Relaxed surfaces of ScZr11N16 (C2/m)

Miller indices refer to the conventional cell with roughly a = 11.4 Å, b = 6.5 Å, c = 10.6 Å, beta = 105.1°. A slab's termination, or an adsorbate's site, needn't be the most stable one. Unless it was free, the lattice is the bulk crystal's, which may come from another functional.

A (20-3) slab (48 N, 3 Sc and 33 Zr atoms), relaxed in r2SCAN:
84
Lattice="6.4881 0 0 3.244 17.634 0 0 0 23.945" pbc="T T F"
N 3.244 12.784 7.55
N 1.637 3.987 7.552
N 4.851 3.987 7.552
N 6.488 12.79 7.555
Zr 3.244 5.183 8.11
Zr 6.488 5.153 8.087
Zr 4.865 13.953 8.085
Zr 8.111 13.953 8.085
N 1.599 6.859 8.295
N 4.889 6.859 8.295
N 3.244 15.694 8.286
N 6.488 15.69 8.297
Sc 3.244 8.245 8.798
Zr 6.488 8.216 8.795
Zr 4.866 17.044 8.808
Zr 8.11 17.044 8.808
N 3.244 1.011 9.06
N 6.488 1.026 9.068
N 4.88 9.842 9.079
N 8.096 9.842 9.079
Zr 1.617 2.712 9.196
Zr 4.871 2.712 9.196
Zr 3.244 11.496 9.172
Zr 6.488 11.5 9.186
N 3.244 4.014 9.819
N 6.488 3.989 9.799
N 4.86 12.809 9.81
N 8.116 12.809 9.81
N 6.488 8.069 10.83
N 4.851 16.897 10.825
N 8.125 16.897 10.825
N 3.244 8.105 10.855
Zr 3.244 0.612 11.385
Zr 6.488 0.648 11.387
Zr 4.855 9.409 11.36
Zr 8.121 9.409 11.36
N 1.642 2.193 11.527
N 4.846 2.193 11.527
N 3.244 11.028 11.546
N 6.488 11.039 11.543
Zr 3.244 3.735 11.972
Sc 6.488 3.735 11.972
Zr 4.866 12.552 11.972
Zr 8.11 12.552 11.972
N 1.642 5.276 12.418
N 4.846 5.276 12.418
N 3.244 14.064 12.402
N 6.488 14.075 12.399
Zr 6.488 6.821 12.558
Zr 3.244 6.857 12.56
Zr 4.877 15.694 12.585
Zr 8.099 15.694 12.585
N 1.607 8.206 13.12
N 4.881 8.206 13.12
N 3.244 17.034 13.115
N 6.488 16.998 13.09
N 3.244 3.455 14.125
N 6.488 3.48 14.146
N 4.872 12.294 14.135
N 8.105 12.294 14.135
Zr 1.617 4.757 14.749
Zr 4.871 4.757 14.749
Zr 3.244 13.603 14.759
Zr 6.488 13.608 14.773
N 6.488 6.443 14.877
N 3.244 6.458 14.884
N 4.852 15.261 14.866
N 8.124 15.261 14.866
Zr 1.622 8.059 15.137
Zr 4.866 8.059 15.137
Zr 3.244 16.887 15.15
Sc 6.488 16.858 15.147
N 3.244 9.414 15.648
N 1.599 0.61 15.65
N 4.889 0.61 15.65
N 6.488 9.409 15.659
Zr 3.244 2.286 15.835
Zr 6.488 2.317 15.858
Zr 4.867 11.15 15.86
Zr 8.11 11.15 15.86
N 1.637 3.482 16.392
N 4.851 3.482 16.392
N 3.244 12.313 16.39
N 6.488 12.32 16.395

A (20-3) slab with F added as an adsorbate (1 F, 48 N, 3 Sc and 33 Zr atoms), relaxed in r2SCAN with the first 44 atoms held:
85
Lattice="6.4881 0 0 3.244 17.634 0 0 0 23.945" pbc="T T F"
N 1.637 3.987 6.302
N 4.851 3.987 6.302
N 3.244 12.784 6.3
N 6.488 12.79 6.305
Zr 6.488 5.153 6.837
Zr 4.865 13.953 6.835
Zr 8.111 13.953 6.835
Zr 3.244 5.183 6.86
N 1.599 6.859 7.045
N 4.889 6.859 7.045
N 3.244 15.694 7.036
N 6.488 15.69 7.047
Sc 3.244 8.245 7.548
Zr 6.488 8.216 7.545
Zr 4.866 17.044 7.558
Zr 8.11 17.044 7.558
N 3.244 1.011 7.81
N 6.488 1.026 7.818
N 4.88 9.842 7.829
N 8.096 9.842 7.829
Zr 1.617 2.712 7.946
Zr 4.871 2.712 7.946
Zr 3.244 11.496 7.922
Zr 6.488 11.5 7.936
N 6.488 3.989 8.549
N 3.244 4.014 8.569
N 4.86 12.809 8.56
N 8.116 12.809 8.56
N 3.244 8.105 9.605
N 6.488 8.069 9.58
N 4.851 16.897 9.575
N 8.125 16.897 9.575
Zr 3.244 0.612 10.135
Zr 6.488 0.648 10.137
Zr 4.855 9.409 10.11
Zr 8.121 9.409 10.11
N 1.642 2.193 10.277
N 4.846 2.193 10.277
N 3.244 11.028 10.296
N 6.488 11.039 10.293
Zr 3.244 3.735 10.722
Sc 6.488 3.735 10.722
Zr 4.866 12.552 10.722
Zr 8.11 12.552 10.722
N 6.488 14.027 11.135
N 3.244 14.072 11.126
N 1.642 5.274 11.168
N 4.846 5.274 11.168
Zr 6.488 6.818 11.305
Zr 3.244 6.854 11.308
Zr 4.852 15.694 11.344
Zr 8.124 15.694 11.344
N 6.488 17.028 11.816
N 1.607 8.2 11.869
N 4.881 8.2 11.869
N 3.244 17.01 11.887
N 3.244 3.443 12.873
N 6.488 3.472 12.89
N 4.825 12.324 12.909
N 8.151 12.324 12.909
Zr 1.618 4.744 13.497
Zr 4.87 4.744 13.497
Zr 6.488 13.622 13.459
N 4.96 15.256 13.494
N 8.016 15.256 13.494
N 3.244 6.444 13.634
N 6.488 6.43 13.627
Zr 3.244 13.687 13.696
Sc 6.488 16.827 13.845
Zr 1.622 8.045 13.886
Zr 4.866 8.045 13.886
Zr 3.244 16.827 14.036
N 1.584 0.595 14.405
N 4.904 0.595 14.405
N 3.244 9.391 14.385
N 6.488 9.395 14.398
Zr 3.244 2.265 14.58
Zr 6.488 2.291 14.594
Zr 4.871 11.137 14.595
Zr 8.105 11.137 14.595
N 1.639 3.461 15.136
N 4.849 3.461 15.136
N 6.488 12.298 15.124
N 3.244 12.241 15.196
F 3.244 15.228 15.409

A (20-3) slab with F added as an adsorbate (1 F, 48 N, 3 Sc and 33 Zr atoms), relaxed in r2SCAN with the first 44 atoms held:
85
Lattice="6.4881 0 0 3.244 17.634 0 0 0 23.945" pbc="T T F"
N 1.637 3.987 6.302
N 4.851 3.987 6.302
N 3.244 12.784 6.3
N 6.488 12.79 6.305
Zr 6.488 5.153 6.837
Zr 4.865 13.953 6.835
Zr 8.111 13.953 6.835
Zr 3.244 5.183 6.86
N 1.599 6.859 7.045
N 4.889 6.859 7.045
N 3.244 15.694 7.036
N 6.488 15.69 7.047
Sc 3.244 8.245 7.548
Zr 6.488 8.216 7.545
Zr 4.866 17.044 7.558
Zr 8.11 17.044 7.558
N 3.244 1.011 7.81
N 6.488 1.026 7.818
N 4.88 9.842 7.829
N 8.096 9.842 7.829
Zr 1.617 2.712 7.946
Zr 4.871 2.712 7.946
Zr 3.244 11.496 7.922
Zr 6.488 11.5 7.936
N 6.488 3.989 8.549
N 3.244 4.014 8.569
N 4.86 12.809 8.56
N 8.116 12.809 8.56
N 3.244 8.105 9.605
N 6.488 8.069 9.58
N 4.851 16.897 9.575
N 8.125 16.897 9.575
Zr 3.244 0.612 10.135
Zr 6.488 0.648 10.137
Zr 4.855 9.409 10.11
Zr 8.121 9.409 10.11
N 1.642 2.193 10.277
N 4.846 2.193 10.277
N 3.244 11.028 10.296
N 6.488 11.039 10.293
Zr 3.244 3.735 10.722
Sc 6.488 3.735 10.722
Zr 4.866 12.552 10.722
Zr 8.11 12.552 10.722
N 3.243 14.068 11.15
N 6.488 14.079 11.147
N 1.643 5.229 11.175
N 4.846 5.262 11.175
Zr 6.453 6.843 11.335
Zr 3.267 6.876 11.335
Zr 4.877 15.694 11.334
Zr 8.099 15.694 11.333
N 6.488 16.999 11.84
N 1.606 8.223 11.864
N 4.877 8.167 11.87
N 3.244 17.034 11.865
N 3.264 3.452 12.879
N 6.465 3.475 12.901
N 4.871 12.302 12.877
N 8.104 12.298 12.882
Zr 1.617 4.775 13.46
Zr 4.869 4.773 13.54
Zr 3.242 13.602 13.505
Zr 6.489 13.607 13.52
N 3.183 6.439 13.58
N 6.54 6.424 13.57
N 4.852 15.262 13.616
N 8.124 15.261 13.617
Zr 1.614 8.044 13.869
Zr 3.245 16.881 13.9
Sc 6.488 16.852 13.898
Zr 4.858 8.019 14.115
N 1.599 0.604 14.399
N 4.889 0.601 14.397
N 3.231 9.433 14.384
N 6.489 9.433 14.387
Zr 3.243 2.278 14.58
Zr 6.487 2.31 14.61
Zr 4.867 11.146 14.593
Zr 8.109 11.14 14.608
N 1.638 3.464 15.126
N 3.245 12.311 15.132
N 6.485 12.319 15.138
N 4.849 3.457 15.152
F 4.875 7.076 15.837

A (20-3) slab with F added as an adsorbate (1 F, 48 N, 3 Sc and 33 Zr atoms), relaxed in r2SCAN with the first 44 atoms held:
85
Lattice="6.4881 0 0 3.244 17.634 0 0 0 23.945" pbc="T T F"
N 1.637 3.987 6.302
N 4.851 3.987 6.302
N 3.244 12.784 6.3
N 6.488 12.79 6.305
Zr 6.488 5.153 6.837
Zr 4.865 13.953 6.835
Zr 8.111 13.953 6.835
Zr 3.244 5.183 6.86
N 1.599 6.859 7.045
N 4.889 6.859 7.045
N 3.244 15.694 7.036
N 6.488 15.69 7.047
Sc 3.244 8.245 7.548
Zr 6.488 8.216 7.545
Zr 4.866 17.044 7.558
Zr 8.11 17.044 7.558
N 3.244 1.011 7.81
N 6.488 1.026 7.818
N 4.88 9.842 7.829
N 8.096 9.842 7.829
Zr 1.617 2.712 7.946
Zr 4.871 2.712 7.946
Zr 3.244 11.496 7.922
Zr 6.488 11.5 7.936
N 6.488 3.989 8.549
N 3.244 4.014 8.569
N 4.86 12.809 8.56
N 8.116 12.809 8.56
N 3.244 8.105 9.605
N 6.488 8.069 9.58
N 4.851 16.897 9.575
N 8.125 16.897 9.575
Zr 3.244 0.612 10.135
Zr 6.488 0.648 10.137
Zr 4.855 9.409 10.11
Zr 8.121 9.409 10.11
N 1.642 2.193 10.277
N 4.846 2.193 10.277
N 3.244 11.028 10.296
N 6.488 11.039 10.293
Zr 3.244 3.735 10.722
Sc 6.488 3.735 10.722
Zr 4.866 12.552 10.722
Zr 8.11 12.552 10.722
N 3.244 14.021 11.135
N 6.488 14.086 11.122
N 1.641 5.273 11.168
N 4.847 5.273 11.168
Zr 6.488 6.818 11.304
Zr 3.244 6.854 11.307
Zr 4.9 15.691 11.341
Zr 8.077 15.691 11.341
N 3.244 17.071 11.841
N 1.607 8.199 11.869
N 4.881 8.199 11.869
N 6.488 16.989 11.861
N 3.244 3.444 12.87
N 6.488 3.467 12.894
N 4.913 12.33 12.911
N 8.063 12.33 12.911
Zr 1.617 4.742 13.497
Zr 4.871 4.742 13.497
Zr 3.244 13.608 13.451
N 4.748 15.266 13.499
N 8.228 15.266 13.499
N 3.244 6.442 13.633
N 6.488 6.427 13.626
Zr 6.488 13.703 13.728
Zr 3.244 16.859 13.846
Zr 1.621 8.042 13.886
Zr 4.867 8.042 13.886
Sc 6.488 16.776 14.042
N 1.612 0.602 14.409
N 4.876 0.602 14.409
N 3.244 9.397 14.387
N 6.488 9.383 14.392
Zr 3.244 2.253 14.568
Zr 6.488 2.295 14.608
Zr 4.862 11.134 14.592
Zr 8.115 11.134 14.592
N 1.639 3.461 15.138
N 4.849 3.461 15.138
N 3.244 12.291 15.12
N 6.488 12.234 15.201
F 6.488 15.177 15.368
